Relaxed structures: P21/c Co2Al9(001) on Pn-3m Cu2O(110)

2 cells of Co2Al9(001) on 3 of Cu2O(110), with [010] along [1-10]; the film is strained by +3.8% and −3.5% in the plane and +0.5% along its normal. The learned potential PET-MAD placed the film on the substrate, for up to three pairs of terminations. DFT then relaxed up to 6 Å on each side of the interface, with the rest of the substrate held and the rest of the film rigid, and the same atoms of each slab alone.

The interface (54 Al, 12 Co, 96 Cu and 48 O atoms), relaxed in r2SCAN+rVV10:
210
Lattice="0 5.996 0 -12.7194 0 0 0 0 48" pbc="T T F"
Cu -10.902 3.002 6.635
Cu -6.662 3.002 6.635
Cu -2.422 3.002 6.635
O -10.474 0.005 7.317
O -6.235 0.005 7.317
O -1.995 0.005 7.317
O -12.67 3.002 7.288
O -8.43 3.002 7.288
O -4.191 3.002 7.288
Cu -9.356 1.411 7.446
Cu -5.117 1.411 7.446
Cu -0.877 1.411 7.446
Cu -9.355 4.595 7.45
Cu -5.115 4.595 7.45
Cu -0.875 4.595 7.45
Cu -11.576 0.005 8.764
Cu -7.337 0.005 8.764
Cu -3.097 0.005 8.764
Cu -11.796 2.997 8.951
Cu -7.556 2.997 8.951
Cu -3.316 2.997 8.951
O -12.669 0.005 10.264
O -8.429 0.005 10.264
O -4.189 0.005 10.264
Cu -9.479 1.518 10.307
Cu -5.24 1.518 10.307
Cu -1 1.518 10.307
O -10.566 3.004 10.331
O -6.327 3.004 10.331
O -2.087 3.004 10.331
Cu -9.476 4.486 10.302
Cu -5.236 4.486 10.302
Cu -0.996 4.486 10.302
Cu -11.659 0 11.786
Cu -7.42 0 11.786
Cu -3.18 0 11.786
Cu -11.659 2.998 11.786
Cu -7.42 2.998 11.786
Cu -3.18 2.998 11.786
O -10.6 0 13.285
O -6.36 0 13.285
O -2.12 0 13.285
Cu -9.54 1.499 13.285
Cu -5.3 1.499 13.285
Cu -1.06 1.499 13.285
O -8.48 2.998 13.285
O -4.24 2.998 13.285
O 0 2.998 13.285
Cu -9.54 4.497 13.285
Cu -5.3 4.497 13.285
Cu -1.06 4.497 13.285
Cu -11.659 0 14.784
Cu -7.42 0 14.784
Cu -3.18 0 14.784
Cu -11.659 2.998 14.784
Cu -7.42 2.998 14.784
Cu -3.18 2.998 14.784
O -8.48 0 16.283
O -4.24 0 16.283
O 0 0 16.283
Cu -9.54 1.499 16.283
Cu -5.3 1.499 16.283
Cu -1.06 1.499 16.283
O -10.6 2.998 16.283
O -6.36 2.998 16.283
O -2.12 2.998 16.283
Cu -9.54 4.497 16.283
Cu -5.3 4.497 16.283
Cu -1.06 4.497 16.283
Cu -11.659 0 17.782
Cu -7.42 0 17.782
Cu -3.18 0 17.782
Cu -11.659 2.998 17.782
Cu -7.42 2.998 17.782
Cu -3.18 2.998 17.782
O -10.6 0 19.281
O -6.36 0 19.281
O -2.12 0 19.281
Cu -9.54 1.499 19.281
Cu -5.3 1.499 19.281
Cu -1.06 1.499 19.281
O -8.48 2.998 19.281
O -4.24 2.998 19.281
O 0 2.998 19.281
Cu -9.54 4.497 19.281
Cu -5.3 4.497 19.281
Cu -1.06 4.497 19.281
Cu -11.659 0 20.78
Cu -7.42 0 20.78
Cu -3.18 0 20.78
Cu -11.659 2.998 20.78
Cu -7.42 2.998 20.78
Cu -3.18 2.998 20.78
O -8.48 0 22.279
O -4.24 0 22.279
O 0 0 22.279
Cu -9.54 1.499 22.279
Cu -5.3 1.499 22.279
Cu -1.06 1.499 22.279
O -10.6 2.998 22.279
O -6.36 2.998 22.279
O -2.12 2.998 22.279
Cu -9.54 4.497 22.279
Cu -5.3 4.497 22.279
Cu -1.06 4.497 22.279
Cu -11.659 0 23.778
Cu -7.42 0 23.778
Cu -3.18 0 23.778
Cu -11.659 2.998 23.778
Cu -7.42 2.998 23.778
Cu -3.18 2.998 23.778
O -1.94 5.97 25.126
O -10.595 0.185 25.24
Cu -5.291 1.389 25.236
Cu -5.3 4.364 25.246
Cu -0.913 4.439 25.227
O -6.35 5.874 25.244
Cu -0.895 1.488 25.268
Cu -9.57 1.766 25.315
O -4.207 2.882 25.282
O -8.342 3.206 25.342
Cu -9.518 4.652 25.272
O -12.547 2.973 25.395
Cu -3.226 5.753 26.437
Cu -7.671 0.347 26.483
Cu -11.707 5.896 26.697
Cu -3.191 2.687 26.805
Cu -7.077 2.873 26.79
Cu -11.175 3.407 26.835
O -8.902 1.435 27.375
Cu -8.941 4.163 27.656
O -4.514 5.519 27.71
Cu -0.953 1.301 27.829
Cu -1.443 4.387 27.807
Cu -5.217 1.209 27.991
Cu -6.455 4.939 28.1
O -0.01 5.605 28.279
O -12.09 2.575 28.386
O -2.231 2.736 28.366
O -5.961 2.883 28.356
Cu -3.011 0.058 28.935
Cu -8.528 0.178 28.863
Cu -9.943 2.206 28.871
Cu -10.837 5.078 28.88
Al -1.952 2.064 30.042
Al -11.95 3.05 30.088
Al -5.637 3.108 30.098
Al -0.587 5.624 30.097
Al -9.152 4.188 30.256
Al -6.767 5.584 30.463
Al -8.146 1.782 30.621
Al -3.208 4.378 30.63
Al -10.58 0.636 30.804
Al -4.295 0.807 30.863
Co -1.065 3.687 31.585
Co -7.38 3.647 31.78
Al -0.011 1.581 32.214
Al -6.29 1.624 32.447
Al -11.675 4.655 32.423
Al -3.106 2.674 32.533
Al -9.613 2.904 32.599
Al -5.23 4.556 32.577
Al -8.43 5.661 32.614
Al -1.99 5.689 32.652
Co -10.56 0.71 33.182
Co -4.184 0.663 33.242
Al -1.043 3.66 34.196
Al -7.41 3.693 34.27
Al -12.644 0.218 34.573
Al -11.279 2.495 34.622
Al -6.274 0.184 34.654
Al -8.781 1.326 34.67
Al -2.437 1.317 34.725
Al -4.875 2.5 34.652
Al -10.153 4.998 34.924
Al -3.751 4.983 34.967
Co -6.949 2.051 36.035
Co -0.59 2.051 36.035
Al -9.097 3.058 36.608
Al -2.737 3.058 36.608
Al -12.31 4.147 36.563
Al -5.951 4.147 36.563
Al -8.012 0.055 36.934
Al -1.652 0.055 36.934
Al -11.182 1.142 36.89
Al -4.822 1.142 36.89
Co -10.172 5.046 37.456
Co -3.812 5.046 37.456
Al -6.973 2.041 38.461
Al -0.613 2.041 38.461
Al -10.922 3.24 38.785
Al -4.562 3.24 38.785
Al -12.32 5.553 38.835
Al -5.96 5.553 38.835
Al -8.433 4.31 38.95
Al -2.074 4.31 38.95
Al -9.725 0.745 39.149
Al -3.365 0.745 39.149
Co -6.552 3.674 40.265
Co -0.193 3.674 40.265
Al -11.593 1.833 41.01
Al -5.234 1.833 41.01
Al -8.21 2.239 41.048
Al -1.85 2.239 41.048
Al -11.15 4.855 41.241
Al -4.791 4.855 41.241
Co -9.695 0.582 41.429
Co -3.335 0.582 41.429
Al -7.812 5.308 41.388
Al -1.452 5.308 41.388

The strained slab of P21/c Co2Al9(001) alone (54 Al and 12 Co atoms), relaxed in r2SCAN+rVV10:
66
Lattice="0 5.996 0 -12.7194 0 0 0 0 25.6" pbc="T T F"
Al -8.027 1.752 7.253
Al -1.667 1.753 7.252
Al -11.62 3.123 7.307
Al -5.26 3.122 7.307
Al -9.278 4.324 7.269
Al -2.918 4.324 7.269
Al -6.665 5.583 7.302
Al -0.305 5.583 7.302
Al -10.518 0.663 7.75
Al -4.158 0.663 7.75
Co -7.322 3.651 8.527
Co -0.963 3.651 8.527
Al -12.652 1.597 9.332
Al -6.292 1.597 9.332
Al -9.512 2.764 9.404
Al -3.153 2.764 9.404
Al -11.57 4.617 9.546
Al -5.211 4.617 9.546
Al -8.356 5.686 9.508
Al -1.997 5.686 9.508
Co -10.517 0.689 10.18
Co -4.157 0.689 10.18
Al -7.37 3.693 11.138
Al -1.011 3.693 11.138
Al -12.607 0.2 11.587
Al -6.248 0.2 11.587
Al -8.737 1.35 11.594
Al -2.377 1.35 11.594
Al -11.214 2.519 11.568
Al -4.854 2.519 11.568
Al -10.081 5.027 11.901
Al -3.722 5.027 11.901
Co -6.927 2.067 12.967
Co -0.567 2.067 12.967
Al -9.074 3.073 13.539
Al -2.715 3.073 13.539
Al -12.288 4.163 13.494
Al -5.928 4.163 13.494
Al -11.159 1.157 13.821
Al -4.8 1.157 13.821
Al -7.989 0.071 13.866
Al -1.629 0.071 13.866
Co -10.149 5.061 14.387
Co -3.789 5.061 14.387
Al -6.951 2.057 15.393
Al -0.591 2.057 15.393
Al -10.899 3.256 15.716
Al -4.54 3.256 15.716
Al -12.297 5.569 15.767
Al -5.938 5.569 15.767
Al -8.411 4.326 15.882
Al -2.051 4.326 15.882
Al -9.702 0.761 16.08
Al -3.342 0.761 16.08
Co -6.53 3.689 17.196
Co -0.17 3.689 17.196
Al -11.571 1.849 17.942
Al -5.211 1.849 17.942
Al -8.187 2.255 17.98
Al -1.828 2.255 17.98
Al -11.128 4.87 18.172
Al -4.768 4.87 18.172
Al -7.789 5.324 18.32
Al -1.429 5.324 18.32
Co -9.672 0.598 18.36
Co -3.313 0.598 18.36

The interface (54 Al, 12 Co, 96 Cu and 48 O atoms), relaxed in r2SCAN+rVV10:
210
Lattice="0 5.996 0 -12.7194 0 0 0 0 48" pbc="T T F"
Cu -10.902 3.002 6.553
Cu -6.662 3.002 6.553
Cu -2.422 3.002 6.553
O -10.474 0.005 7.236
O -6.235 0.005 7.236
O -1.995 0.005 7.236
O -12.67 3.002 7.206
O -8.43 3.002 7.206
O -4.191 3.002 7.206
Cu -9.356 1.411 7.364
Cu -5.117 1.411 7.364
Cu -0.877 1.411 7.364
Cu -9.355 4.595 7.369
Cu -5.115 4.595 7.369
Cu -0.875 4.595 7.369
Cu -11.576 0.005 8.683
Cu -7.337 0.005 8.683
Cu -3.097 0.005 8.683
Cu -11.796 2.997 8.869
Cu -7.556 2.997 8.869
Cu -3.316 2.997 8.869
O -12.669 0.005 10.182
O -8.429 0.005 10.182
O -4.189 0.005 10.182
Cu -9.479 1.518 10.226
Cu -5.24 1.518 10.226
Cu -1 1.518 10.226
O -10.566 3.004 10.249
O -6.327 3.004 10.249
O -2.087 3.004 10.249
Cu -9.476 4.486 10.22
Cu -5.236 4.486 10.22
Cu -0.996 4.486 10.22
Cu -11.659 0 11.704
Cu -7.42 0 11.704
Cu -3.18 0 11.704
Cu -11.659 2.998 11.704
Cu -7.42 2.998 11.704
Cu -3.18 2.998 11.704
O -10.6 0 13.204
O -6.36 0 13.204
O -2.12 0 13.204
Cu -9.54 1.499 13.204
Cu -5.3 1.499 13.204
Cu -1.06 1.499 13.204
O -8.48 2.998 13.204
O -4.24 2.998 13.204
O 0 2.998 13.204
Cu -9.54 4.497 13.204
Cu -5.3 4.497 13.204
Cu -1.06 4.497 13.204
Cu -11.659 0 14.702
Cu -7.42 0 14.702
Cu -3.18 0 14.702
Cu -11.659 2.998 14.702
Cu -7.42 2.998 14.702
Cu -3.18 2.998 14.702
O -8.48 0 16.201
O -4.24 0 16.201
O 0 0 16.201
Cu -9.54 1.499 16.201
Cu -5.3 1.499 16.201
Cu -1.06 1.499 16.201
O -10.6 2.998 16.201
O -6.36 2.998 16.201
O -2.12 2.998 16.201
Cu -9.54 4.497 16.201
Cu -5.3 4.497 16.201
Cu -1.06 4.497 16.201
Cu -11.659 0 17.701
Cu -7.42 0 17.701
Cu -3.18 0 17.701
Cu -11.659 2.998 17.701
Cu -7.42 2.998 17.701
Cu -3.18 2.998 17.701
O -10.6 0 19.2
O -6.36 0 19.2
O -2.12 0 19.2
Cu -9.54 1.499 19.2
Cu -5.3 1.499 19.2
Cu -1.06 1.499 19.2
O -8.48 2.998 19.2
O -4.24 2.998 19.2
O 0 2.998 19.2
Cu -9.54 4.497 19.2
Cu -5.3 4.497 19.2
Cu -1.06 4.497 19.2
Cu -11.659 0 20.698
Cu -7.42 0 20.698
Cu -3.18 0 20.698
Cu -11.659 2.998 20.698
Cu -7.42 2.998 20.698
Cu -3.18 2.998 20.698
O -8.48 0 22.197
O -4.24 0 22.197
O 0 0 22.197
Cu -9.54 1.499 22.197
Cu -5.3 1.499 22.197
Cu -1.06 1.499 22.197
O -10.6 2.998 22.197
O -6.36 2.998 22.197
O -2.12 2.998 22.197
Cu -9.54 4.497 22.197
Cu -5.3 4.497 22.197
Cu -1.06 4.497 22.197
Cu -11.659 0 23.696
Cu -7.42 0 23.696
Cu -3.18 0 23.696
Cu -11.659 2.998 23.696
Cu -7.42 2.998 23.696
Cu -3.18 2.998 23.696
O -10.525 0.112 25.12
Cu -1.031 1.446 25.127
Cu -9.507 1.632 25.147
O -6.308 5.934 25.144
Cu -5.243 1.437 25.162
O -4.183 2.936 25.242
O -0.004 2.952 25.169
O -8.426 3.108 25.24
Cu -5.273 4.412 25.162
Cu -1.067 4.441 25.179
Cu -9.493 4.596 25.193
O -2.086 5.957 25.158
Cu -11.725 0.136 26.509
Cu -7.505 0.104 26.533
Cu -3.286 5.88 26.526
Cu -11.79 3.151 26.723
Cu -3.155 2.737 26.768
Cu -7.591 2.944 26.87
O -8.703 0.338 27.887
Cu -5.639 4.305 27.886
O -4.521 5.749 27.852
O -0.153 5.928 27.864
Cu -9.919 4.897 28.04
Cu -5.615 1.195 28.141
Cu -9.91 1.761 28.134
Cu -1.167 4.304 28.059
O -2.146 2.577 28.28
O -6.578 2.769 28.413
O -11.006 3.356 28.368
Cu -1.486 0.777 29.028
Cu -3.311 5.058 29.149
Cu -7.726 5.455 29.342
Cu -11.605 0.311 29.415
Al -12.109 3.641 29.912
Al -2.606 2.9 30.032
Al -6.296 3.123 30.181
Al -9.371 3.382 30.215
Co -1.37 4.862 30.705
Al -9.609 0.237 31.011
Al -5.999 0.315 30.951
Al -3.06 0.491 31.004
Al -0.291 1.067 31.149
Co -10.934 2.19 31.431
Co -7.787 4.457 31.431
Co -4.508 2.213 31.471
Al -0.149 3.386 32.437
Al -3.414 4.231 32.409
Al -8.625 2.259 32.596
Al -6.033 3.499 32.794
Al -10.187 4.258 32.777
Al -1.207 5.637 33.019
Al -2.418 1.966 33.052
Al -7.508 5.945 33.133
Al -11.26 0.85 33.366
Al -4.907 0.843 33.383
Co -8.051 3.911 34.226
Co -1.721 3.787 34.389
Al -12.233 4.714 34.928
Al -2.909 5.805 34.931
Al -9.274 5.826 34.989
Al -0.615 1.842 35.109
Al -7.05 1.901 35.093
Al -10.126 2.887 35.128
Al -3.902 2.96 35.123
Al -5.923 4.794 35.066
Co -11.261 0.87 35.797
Co -4.901 0.87 35.797
Al -8.052 3.844 36.844
Al -1.692 3.844 36.844
Al -10.566 4.995 37.137
Al -4.206 4.995 37.137
Al -6.685 0.167 37.207
Al -0.325 0.167 37.207
Al -9.194 1.349 37.181
Al -2.834 1.349 37.181
Al -11.724 2.526 37.589
Al -5.364 2.526 37.589
Co -8.521 5.503 38.547
Co -2.161 5.503 38.547
Al -9.563 3.429 39.174
Al -3.203 3.429 39.174
Al -6.393 4.469 39.238
Al -0.033 4.469 39.238
Al -10.671 0.396 39.375
Al -4.312 0.396 39.375
Al -7.528 1.581 39.365
Al -1.168 1.581 39.365
Co -11.687 2.454 40.153
Co -5.327 2.454 40.153
Al -8.513 5.456 40.966
Al -2.153 5.456 40.966
Al -9.643 1.935 41.404
Al -3.283 1.935 41.404
Al -11.01 4.37 41.407
Al -4.65 4.37 41.407
Al -12.38 0.574 41.466
Al -6.021 0.574 41.466
Al -7.219 3.139 41.528
Al -0.859 3.139 41.528

The strained slab of P21/c Co2Al9(001) alone (54 Al and 12 Co atoms), relaxed in r2SCAN+rVV10:
66
Lattice="0 5.996 0 -12.7194 0 0 0 0 25.6" pbc="T T F"
Al -12.443 3.36 7.183
Al -9.535 3.392 7.21
Al -6.269 3.095 7.257
Al -2.963 3.166 7.263
Al -12.419 0.233 7.828
Al -2.988 0.278 7.841
Al -6.047 0.1 7.907
Al -9.468 0.214 7.953
Co -1.433 4.551 8.191
Co -4.569 1.972 8.347
Co -7.82 4.424 8.297
Co -10.955 2.043 8.374
Al -8.658 2.217 9.565
Al -12.628 3.236 9.739
Al -3.577 4.361 9.677
Al -6.094 3.395 9.795
Al -10.102 4.293 9.776
Al -2.501 2.042 9.861
Al -1.097 5.836 10.066
Al -7.55 5.881 10.063
Al -11.213 0.814 10.364
Al -4.934 0.778 10.37
Co -1.73 3.84 11.248
Co -8.079 3.862 11.219
Al -12.245 4.726 11.98
Al -5.936 4.769 12.028
Al -9.235 5.833 11.993
Al -2.867 5.863 11.954
Al -0.69 1.839 12.091
Al -7.067 1.851 12.067
Al -10.155 2.877 12.106
Al -3.868 2.937 12.122
Co -11.268 0.858 12.775
Co -4.909 0.858 12.775
Al -8.059 3.832 13.822
Al -1.699 3.832 13.822
Al -10.573 4.983 14.115
Al -4.214 4.983 14.115
Al -6.692 0.154 14.185
Al -0.332 0.154 14.185
Al -9.201 1.337 14.159
Al -2.841 1.337 14.159
Al -11.731 2.514 14.567
Al -5.371 2.514 14.567
Co -8.528 5.491 15.524
Co -2.168 5.491 15.524
Al -9.57 3.418 16.151
Al -3.211 3.418 16.151
Al -6.4 4.457 16.216
Al -0.04 4.457 16.216
Al -7.535 1.569 16.342
Al -1.176 1.569 16.342
Al -10.679 0.384 16.353
Al -4.319 0.384 16.353
Co -11.694 2.442 17.131
Co -5.334 2.442 17.131
Al -8.52 5.444 17.944
Al -2.161 5.444 17.944
Al -12.388 0.562 18.444
Al -6.028 0.562 18.444
Al -9.65 1.923 18.381
Al -3.29 1.923 18.381
Al -11.017 4.358 18.384
Al -4.658 4.358 18.384
Al -7.226 3.127 18.505
Al -0.866 3.127 18.505
